Relaxed crystal structures

LaMg2Ga4 (Immm), relaxed in r2SCAN:
{"group": "Immm", "cell": {"a": 4.204, "b": 4.309, "c": 16.887}, "sites": [["La", "2a", 0, 0, 0], ["Mg", "4j", 0.5, 0, 0.1859], ["Ga", "4i", 0, 0, 0.4261], ["Ga", "4j", 0.5, 0, 0.3467]]}

LaEr2Si4 (Immm), relaxed in r2SCAN:
{"group": "Immm", "cell": {"a": 3.891, "b": 4.345, "c": 17.469}, "sites": [["La", "2a", 0, 0, 0], ["Er", "4j", 0.5, 0, 0.1832], ["Si", "4i", 0, 0, 0.4315], ["Si", "4j", 0.5, 0, 0.3486]]}

Ca2LaGa4 (Immm), relaxed in r2SCAN:
{"group": "Immm", "cell": {"a": 4.275, "b": 4.457, "c": 18.625}, "sites": [["Ca", "4i", 0, 0, 0.1857], ["La", "2b", 0, 0.5, 0.5], ["Ga", "4i", 0, 0, 0.3611], ["Ga", "4j", 0.5, 0, 0.4331]]}
